Relaxed crystal structures

In4Ga3Al (I4/mmm), relaxed in r2SCAN+rVV10:
{"group": "I4/mmm", "cell": {"a": 6.385, "c": 8.485}, "sites": [["In", "8f", 0.25, 0.25, 0.25], ["Ga", "4c", 0, 0.5, 0], ["Ga", "2b", 0, 0, 0.5], ["Al", "2a", 0, 0, 0]]}

Cd3In4Al (I4/mmm), relaxed in r2SCAN+rVV10:
{"group": "I4/mmm", "cell": {"a": 6.493, "c": 8.701}, "sites": [["In", "8f", 0.25, 0.25, 0.25], ["Cd", "4c", 0, 0.5, 0], ["Cd", "2b", 0, 0, 0.5], ["Al", "2a", 0, 0, 0]]}

Ag3CdIn4 (I4/mmm), relaxed in r2SCAN+rVV10:
{"group": "I4/mmm", "cell": {"a": 6.183, "c": 8.724}, "sites": [["In", "8f", 0.25, 0.25, 0.25], ["Ag", "4c", 0, 0.5, 0], ["Ag", "2b", 0, 0, 0.5], ["Cd", "2a", 0, 0, 0]]}

CdZn3In4 (I4/mmm), relaxed in r2SCAN+rVV10:
{"group": "I4/mmm", "cell": {"a": 6.241, "c": 8.529}, "sites": [["In", "8f", 0.25, 0.25, 0.25], ["Zn", "4c", 0, 0.5, 0], ["Zn", "2b", 0, 0, 0.5], ["Cd", "2a", 0, 0, 0]]}

Ag3CdIn4 (R-3m), relaxed in r2SCAN+rVV10:
{"group": "R-3m", "cell": {"a": 6.478, "c": 13.888}, "sites": [["In", "3b", 0, 0, 0.5], ["In", "9d", 0.5, 0, 0.5], ["Ag", "9e", 0.5, 0, 0], ["Cd", "3a", 0, 0, 0]]}

Ag3CdIn4 (Amm2), relaxed in r2SCAN+rVV10:
{"group": "Amm2", "cell": {"a": 5.399, "b": 6.143, "c": 10.124}, "sites": [["Cd", "2a", 0, 0, 0], ["Ag", "2a", 0, 0, 0.4988], ["In", "4d", 0, 0.2489, 0.2548], ["In", "4e", 0.5, 0.2537, 0.0914], ["Ag", "2b", 0.5, 0, 0.345], ["Ag", "2b", 0.5, 0, 0.8472]]}

Ag3CdIn4 (P1), relaxed in r2SCAN+rVV10:
{"group": "P1", "cell": {"a": 5.646, "b": 5.684, "c": 6.741, "alpha": 66.8, "beta": 81.95, "gamma": 61.65}, "sites": [["Ag", "1a", 0, 0, 0], ["Ag", "1a", 0.221, 0.4565, 0.4429], ["Ag", "1a", 0.5101, 0.49, 0.0389], ["Cd", "1a", 0.7169, 0.9676, 0.4057], ["In", "1a", 0.2238, 0.8674, 0.6063], ["In", "1a", 0.4937, 0.0449, 0.908], ["In", "1a", 0.7252, 0.4082, 0.5442], ["In", "1a", 1.0151, 0.4547, 1.0743]]}
